Relaxed surfaces of SiZn2S2 (Imm2)

Miller indices refer to the conventional cell with roughly a = 3.8 Å, b = 57.1 Å, c = 5.4 Å. A slab's termination, or an adsorbate's site, needn't be the most stable one. Unless it was free, the lattice is the bulk crystal's, which may come from another functional.

A (010) slab (12 S, 6 Si and 12 Zn atoms), relaxed in r2SCAN with the first 18 atoms held:
30
Lattice="3.8165 0 0 0 5.4119 0 0 0 40.6856" pbc="T T F"
Si 0 5.299 12.697
Si 1.908 1.229 12.778
Zn 1.908 2.71 14.594
S 0 4.176 14.651
Zn 0 0.193 16.563
S 1.908 1.528 16.622
Zn 1.908 2.886 18.507
S 0 4.234 18.464
Zn 0 0.176 20.374
S 1.908 1.525 20.399
Zn 1.908 2.884 22.296
S 0 4.234 22.28
Zn 0 0.177 24.182
S 1.908 1.527 24.194
Zn 1.908 2.883 26.096
S 0 4.233 26.084
Zn 0 0.178 27.982
S 1.908 1.528 27.998
S 0 4.255 6.945
Zn 1.908 2.994 7.372
Si 1.908 1.203 8.839
Si 0 5.284 8.902
Si 1.908 2.477 10.807
Si 0 3.846 10.811
Zn 1.908 2.9 29.874
S 0 4.257 29.91
S 1.908 1.529 31.781
Zn 0 0.175 31.88
Zn 1.908 3.255 33.269
S 0 4.319 33.817

A (010) slab (12 S, 6 Si and 12 Zn atoms), relaxed in r2SCAN:
30
Lattice="3.8165 0 0 0 5.4119 0 0 0 40.7083" pbc="T T F"
S 0 4.273 6.852
Zn 1.908 3.216 7.418
Zn 0 0.137 8.781
S 1.908 1.489 8.906
S 0 4.212 10.745
Zn 1.908 2.855 10.825
Zn 0 0.146 12.645
S 1.908 1.495 12.714
S 0 4.207 14.54
Zn 1.908 2.873 14.609
S 1.908 1.443 16.517
Zn 0 5.388 16.569
Si 0 3.908 18.387
Si 1.908 2.566 18.469
Si 1.908 1.107 20.354
Si 0 5.156 20.354
Si 1.908 2.566 22.24
Si 0 3.908 22.322
Zn 0 5.388 24.139
S 1.908 1.443 24.191
Zn 1.908 2.873 26.099
S 0 4.207 26.168
S 1.908 1.495 27.994
Zn 0 0.146 28.063
Zn 1.908 2.855 29.884
S 0 4.212 29.963
S 1.908 1.489 31.802
Zn 0 0.137 31.927
Zn 1.908 3.216 33.291
S 0 4.273 33.856
